Crystal record: CaMn2C2 (Fddd)

CaMn2C2 was derived from CaFe2C2 (Fddd; itself a constructed crystal) by replacing Fe by Mn.

Method
Structure relaxed by PBEsol in the program VASP. Also run on that structure: r2SCAN (VASP). Relaxed separately: the machine-learned potential PET-OMat-S.

Computing times, on virtual CPUs of a shared Intel Xeon server
Method | k-points | One run
PBEsol (VASP) | 7×7×7 | not given
r2SCAN (VASP) | 7×7×7 | not given
TM (VASP) | 7×7×7 | not given
PET-OMat-S | n/a | under 1 s on 1 CPU
PBEsol+DMFT (w2dynamics) | 8×8×8 | 9.8 min on 8 CPUs
One run is the wall time to compute the 10-atom cell from scratch, at fixed geometry with those k-points, plus any analysis of its bands, orbitals and charges, which differs between methods. DMFT's k-points and times are for primitive cells, which can have fewer atoms, and one run covers its bands and all the iterations of its loop.

The formation energy's elemental references include diamond-cubic C and antiferromagnetic fcc Mn. Bulk CaMn2C2 was computed with parallel spins. At its relaxed geometry under PBEsol, one antiparallel start ends about 30 meV per magnetic atom higher, and no other order was tried.

Structure
The crystal is orthorhombic (Fddd). Its primitive cell in extended XYZ format, in Å:
10
Lattice="0 4.1745 4.4749 3.0137 0 4.4749 3.0137 4.1745 0" pbc="T T T"
C 1.507 0.512 2.237
C 3.014 1.575 4.475
C 1.507 3.662 2.237
C 3.014 6.774 4.475
Ca 4.521 6.262 6.712
Ca 3.014 4.175 4.475
Mn 1.507 2.087 1.041
Mn 3.014 4.175 1.197
Mn 1.507 2.087 3.434
Mn 3.014 4.175 7.753

Stability
At 0 K, PET-OMat-S finds no imaginary vibration in a supercell of 80 atoms.

Properties
Property | Method and value
Formation energy (eV/atom) | PBEsol gives −0.201, PET-OMat-S gives −0.178
Spin moment per atom (μB) | PBEsol gives 0.31, r2SCAN gives 0.44
Volume per atom (Å³) | PBEsol gives 11.26, PET-OMat-S gives 11.68
Bulk modulus (GPa) | PET-OMat-S gives 172

It has no band gap in PBEsol, and the states at the Fermi level are mainly Mn d. Dynamical mean-field theory (PBEsol+DMFT in w2dynamics; U = 6 eV and J = 0.76 eV on Mn d) describes the paramagnet at 600 K. Such results depend on U and J. The paramagnet is a Fermi liquid. It has a mass enhancement of 1.8 and no large unscreened d moment.